Relaxed structures from a DFT study of SiN adsorbed on Mo(110)

They can include metastable forms and reference structures, such as a clean host or a free molecule. Learned potentials proposed many of the starting structures, and made any amorphous part.

A slab (Mo64NSi), relaxed in rev-vdW-DF2 with the first 32 atoms held:
66
Lattice="10.9074 0 0 -3.6358 10.2836 0 0 0 22.5" pbc="T T F"
Mo 0 0 6
Mo 2.727 0 6
Mo 5.454 0 6
Mo 8.181 0 6
Mo -0.909 2.571 6
Mo 1.818 2.571 6
Mo 4.545 2.571 6
Mo 7.272 2.571 6
Mo -1.818 5.142 6
Mo 0.909 5.142 6
Mo 3.636 5.142 6
Mo 6.363 5.142 6
Mo -2.727 7.713 6
Mo 0 7.713 6
Mo 2.727 7.713 6
Mo 5.454 7.713 6
Mo 0.909 1.285 8.226
Mo 3.636 1.285 8.226
Mo 6.363 1.285 8.226
Mo 9.089 1.285 8.226
Mo 0 3.856 8.226
Mo 2.727 3.856 8.226
Mo 5.454 3.856 8.226
Mo 8.181 3.856 8.226
Mo -0.909 6.427 8.226
Mo 1.818 6.427 8.226
Mo 4.545 6.427 8.226
Mo 7.272 6.427 8.226
Mo -1.818 8.998 8.226
Mo 0.909 8.998 8.226
Mo 3.636 8.998 8.226
Mo 6.363 8.998 8.226
Mo 4.538 2.54 10.447
Mo 3.62 5.157 10.444
Mo 8.17 0.002 10.484
Mo -0.905 2.573 10.462
Mo 1.815 2.572 10.456
Mo 7.261 2.559 10.482
Mo -1.809 5.143 10.453
Mo 0.911 5.144 10.451
Mo 6.37 5.145 10.468
Mo -2.724 7.72 10.459
Mo 0.007 7.711 10.475
Mo 2.735 7.713 10.469
Mo 5.454 7.712 10.478
Mo -0.913 10.279 10.469
Mo 1.827 10.266 10.454
Mo 7.27 10.279 10.455
Mo 9.197 1.221 12.593
Mo 0.914 1.281 12.615
Mo 3.641 1.272 12.572
Mo -0.009 3.857 12.603
Mo 2.692 3.871 12.602
Mo 5.308 3.896 12.554
Mo -0.883 6.409 12.592
Mo 1.844 6.428 12.603
Mo 7.279 6.417 12.646
Mo -1.826 8.991 12.589
Mo 0.945 9.035 12.602
Mo 3.645 9.038 12.612
Mo 6.368 8.986 12.621
Mo 6.418 1.397 12.748
Mo 8.228 3.822 12.654
Mo 4.528 6.429 12.656
N 6.704 3.07 13.917
Si 6.636 4.761 14.591

A slab (Mo64NSi), relaxed in rev-vdW-DF2 with the first 32 atoms held:
66
Lattice="10.9074 0 0 -3.6358 10.2836 0 0 0 22.5" pbc="T T F"
Mo 0 0 6
Mo 2.727 0 6
Mo 5.454 0 6
Mo 8.181 0 6
Mo -0.909 2.571 6
Mo 1.818 2.571 6
Mo 4.545 2.571 6
Mo 7.272 2.571 6
Mo -1.818 5.142 6
Mo 0.909 5.142 6
Mo 3.636 5.142 6
Mo 6.363 5.142 6
Mo -2.727 7.713 6
Mo 0 7.713 6
Mo 2.727 7.713 6
Mo 5.454 7.713 6
Mo 0.909 1.285 8.226
Mo 3.636 1.285 8.226
Mo 6.363 1.285 8.226
Mo 9.089 1.285 8.226
Mo 0 3.856 8.226
Mo 2.727 3.856 8.226
Mo 5.454 3.856 8.226
Mo 8.181 3.856 8.226
Mo -0.909 6.427 8.226
Mo 1.818 6.427 8.226
Mo 4.545 6.427 8.226
Mo 7.272 6.427 8.226
Mo -1.818 8.998 8.226
Mo 0.909 8.998 8.226
Mo 3.636 8.998 8.226
Mo 6.363 8.998 8.226
Mo 0.913 5.16 10.443
Mo 4.528 10.273 10.443
Mo 5.454 0.001 10.465
Mo 10.901 0.004 10.479
Mo -0.907 2.569 10.471
Mo 1.812 2.576 10.48
Mo 4.544 2.57 10.454
Mo 7.27 2.564 10.477
Mo -1.812 5.145 10.478
Mo 3.633 5.14 10.463
Mo 6.356 5.147 10.45
Mo -2.727 7.715 10.454
Mo -0.001 7.712 10.465
Mo 2.727 7.713 10.469
Mo 5.454 7.716 10.462
Mo -0.902 10.279 10.453
Mo 3.651 1.281 12.608
Mo 6.355 1.306 12.614
Mo 9.085 1.285 12.647
Mo -0.002 3.861 12.648
Mo 2.748 3.858 12.59
Mo 5.432 3.863 12.608
Mo 8.075 3.931 12.638
Mo -0.93 6.427 12.614
Mo 1.795 6.402 12.592
Mo 4.527 6.441 12.598
Mo 7.256 6.447 12.608
Mo -1.811 8.985 12.608
Mo 0.913 8.996 12.598
Mo 3.651 9.027 12.591
Mo 6.369 8.977 12.591
Mo 0.998 1.223 12.681
N -0.289 2.131 13.9
Si 9.333 3.042 14.701
